Relaxed structures from a DFT study of S on Si's site next to interstitial O in Si (Fd-3m)

They can include metastable forms, forms that only their symmetry keeps from distorting, and reference structures, such as a clean host or a free molecule. Many lattices were held, and may come from another functional. Learned potentials proposed many of the starting structures, and made any amorphous part.

A supercell with the defect (1 O, 1 S and 215 Si atoms, charge +2), relaxed in r2SCAN:
217
Lattice="16.3327 0 0 0 0 16.3327 0 -16.3327 0" pbc="T T T"
Si 6.12 -15.654 0.684
Si 0.687 -15.642 0.691
Si 11.559 -15.649 0.698
Si 3.404 -12.933 0.681
Si 8.842 -12.929 0.685
Si 14.29 -12.926 0.687
Si 0.684 -10.204 0.683
Si 6.124 -10.21 0.68
Si 11.567 -10.206 0.686
Si 3.407 -7.49 0.673
Si 8.846 -7.489 0.682
Si 14.287 -7.478 0.676
Si 0.68 -4.764 0.682
Si 6.128 -4.767 0.674
Si 11.564 -4.77 0.686
Si 3.399 -2.039 0.674
Si 8.843 -2.046 0.684
Si 14.289 -2.04 0.697
Si 4.762 -14.293 2.045
Si 15.651 -14.287 2.045
Si 2.042 -11.573 2.038
Si 7.484 -11.568 2.044
Si 12.926 -11.567 2.048
Si 15.651 -8.854 2.027
Si 4.765 -8.849 2.038
Si 10.207 -8.846 2.044
Si 2.047 -6.134 2.03
Si 7.488 -6.126 2.039
Si 12.93 -6.123 2.043
Si 4.771 -3.405 2.026
Si 10.21 -3.401 2.042
Si 15.655 -3.405 2.044
Si 2.044 -0.681 2.042
Si 7.489 -0.679 2.038
Si 12.927 -0.677 2.049
Si 10.2 -14.285 2.052
Si 3.402 -15.655 3.407
Si 8.843 -15.654 3.407
Si 14.292 -15.65 3.403
Si 0.681 -12.93 3.405
Si 6.125 -12.934 3.403
Si 11.568 -12.929 3.409
Si 3.409 -10.22 3.395
Si 8.847 -10.21 3.403
Si 14.29 -10.206 3.408
Si 0.69 -7.516 3.375
Si 6.13 -7.492 3.397
Si 11.571 -7.487 3.404
Si 3.42 -4.776 3.381
Si 8.854 -4.767 3.399
Si 14.293 -4.767 3.402
Si 0.687 -2.046 3.399
Si 6.137 -2.048 3.39
Si 11.569 -2.043 3.405
Si 2.048 -8.865 4.75
Si 15.654 -6.171 4.717
Si 2.063 -3.417 4.733
Si 4.784 -0.686 4.744
Si 2.038 -14.293 4.77
Si 7.483 -14.293 4.766
Si 12.933 -14.292 4.765
Si 4.766 -11.575 4.762
Si 10.207 -11.568 4.766
Si 15.653 -11.573 4.768
Si 7.489 -8.85 4.762
Si 12.93 -8.841 4.77
Si 4.774 -6.133 4.754
Si 10.213 -6.125 4.763
Si 7.501 -3.406 4.756
Si 12.935 -3.4 4.763
Si 10.21 -0.681 4.763
Si 15.659 -0.68 4.754
Si 0.724 -4.854 6.033
Si 0.678 -15.666 6.131
Si 6.121 -15.655 6.126
Si 11.571 -15.653 6.123
Si 3.401 -12.932 6.126
Si 8.847 -12.934 6.123
Si 14.29 -12.941 6.136
Si 0.682 -10.211 6.122
Si 6.133 -10.22 6.118
Si 11.57 -10.208 6.124
Si 3.422 -7.516 6.105
Si 8.854 -7.49 6.121
Si 14.296 -7.477 6.132
Si 6.147 -4.776 6.108
Si 11.574 -4.759 6.124
Si 3.439 -2.066 6.088
Si 8.853 -2.039 6.128
Si 14.318 -2.05 6.115
Si 15.705 -3.502 7.351
Si 2.09 -0.696 7.437
Si 4.757 -14.293 7.49
Si 10.209 -14.291 7.485
Si 15.661 -14.3 7.51
Si 2.043 -11.569 7.485
Si 7.489 -11.574 7.485
Si 12.931 -11.566 7.486
Si 4.778 -8.865 7.479
Si 10.212 -8.846 7.485
Si 15.654 -8.849 7.482
Si 2.067 -6.162 7.46
Si 7.497 -6.134 7.48
Si 12.929 -6.103 7.5
Si 4.794 -3.417 7.465
Si 10.213 -3.412 7.491
Si 7.486 -0.681 7.483
Si 12.94 -0.69 7.476
Si 0.89 -2.302 8.638
Si 3.396 -15.667 8.849
Si 8.837 -15.643 8.84
Si 6.122 -12.931 8.846
Si 11.53 -12.89 8.842
Si 3.405 -10.211 8.846
Si 8.845 -10.206 8.844
Si 14.289 -10.204 8.845
Si 0.695 -7.497 8.833
Si 6.154 -7.518 8.838
Si 11.575 -7.483 8.847
Si 3.496 -4.856 8.803
Si 8.845 -4.764 8.847
Si 14.356 -4.745 8.838
Si 6.128 -2.046 8.841
Si 11.558 -2.003 8.85
Si 14.169 -15.57 8.862
Si 0.673 -12.92 8.854
O 16.159 -1.651 9.71
Si 2.017 -14.3 10.2
Si 7.482 -14.287 10.209
Si 12.869 -14.208 10.235
Si 4.759 -11.574 10.207
Si 15.65 -11.555 10.21
Si 10.189 -11.548 10.215
Si 7.501 -8.856 10.209
Si 2.046 -8.849 10.206
Si 12.929 -8.846 10.207
Si 4.812 -6.173 10.206
Si 10.216 -6.117 10.198
Si 15.662 -6.145 10.198
Si 2.178 -3.504 10.154
Si 7.483 -3.405 10.205
Si 12.889 -3.431 10.166
Si 4.773 -0.68 10.201
Si 10.18 -0.672 10.214
Si 15.436 -0.419 10.426
Si 0.69 -4.744 11.503
Si 3.411 -2.05 11.541
Si 6.124 -15.651 11.568
Si 11.536 -15.628 11.556
Si 3.391 -12.941 11.57
Si 8.84 -12.926 11.57
Si 14.277 -12.889 11.584
Si 0.682 -10.204 11.571
Si 6.12 -10.206 11.57
Si 11.559 -10.195 11.572
Si 3.395 -7.477 11.564
Si 8.851 -7.478 11.573
Si 14.294 -7.492 11.566
Si 6.126 -4.767 11.567
Si 11.57 -4.762 11.603
Si 8.831 -2.04 11.572
Si 0.665 -15.568 11.692
S 14.162 -1.966 11.698
Si 4.762 -14.292 12.927
Si 2.041 -11.565 12.93
Si 7.48 -11.567 12.934
Si 12.915 -11.543 12.945
Si 4.757 -8.841 12.93
Si 10.203 -8.842 12.933
Si 15.653 -8.846 12.931
Si 2.027 -6.102 12.931
Si 7.484 -6.124 12.93
Si 12.931 -6.144 12.929
Si 4.763 -3.4 12.925
Si 10.186 -3.398 12.933
Si 2.05 -0.69 12.919
Si 7.478 -0.677 12.933
Si 10.19 -14.281 12.956
Si 15.626 -14.206 12.993
Si 15.694 -3.429 12.969
Si 12.825 -0.608 13.036
Si 3.405 -15.654 14.289
Si 8.829 -15.649 14.301
Si 14.304 -15.627 14.325
Si 0.686 -12.888 14.332
Si 6.119 -12.929 14.293
Si 11.561 -12.917 14.299
Si 3.404 -10.208 14.29
Si 8.842 -10.206 14.293
Si 14.288 -10.195 14.301
Si 0.68 -7.483 14.285
Si 6.124 -7.487 14.289
Si 11.561 -7.489 14.299
Si 3.403 -4.759 14.286
Si 8.841 -4.77 14.297
Si 14.257 -4.761 14.288
Si 11.528 -2.067 14.332
Si 0.677 -2.003 14.301
Si 6.122 -2.043 14.291
Si 2.043 -8.846 15.648
Si 4.764 -6.125 15.647
Si 15.662 -6.116 15.643
Si 2.036 -3.412 15.646
Si 2.043 -14.291 15.652
Si 7.475 -14.285 15.66
Si 12.904 -14.28 15.67
Si 4.762 -11.568 15.653
Si 10.2 -11.562 15.66
Si 15.645 -11.547 15.672
Si 7.483 -8.846 15.653
Si 12.927 -8.842 15.657
Si 10.206 -6.125 15.655
Si 7.486 -3.401 15.65
Si 12.927 -3.397 15.674
Si 4.764 -0.681 15.65
Si 10.189 -0.662 15.671
Si 15.647 -0.671 15.68
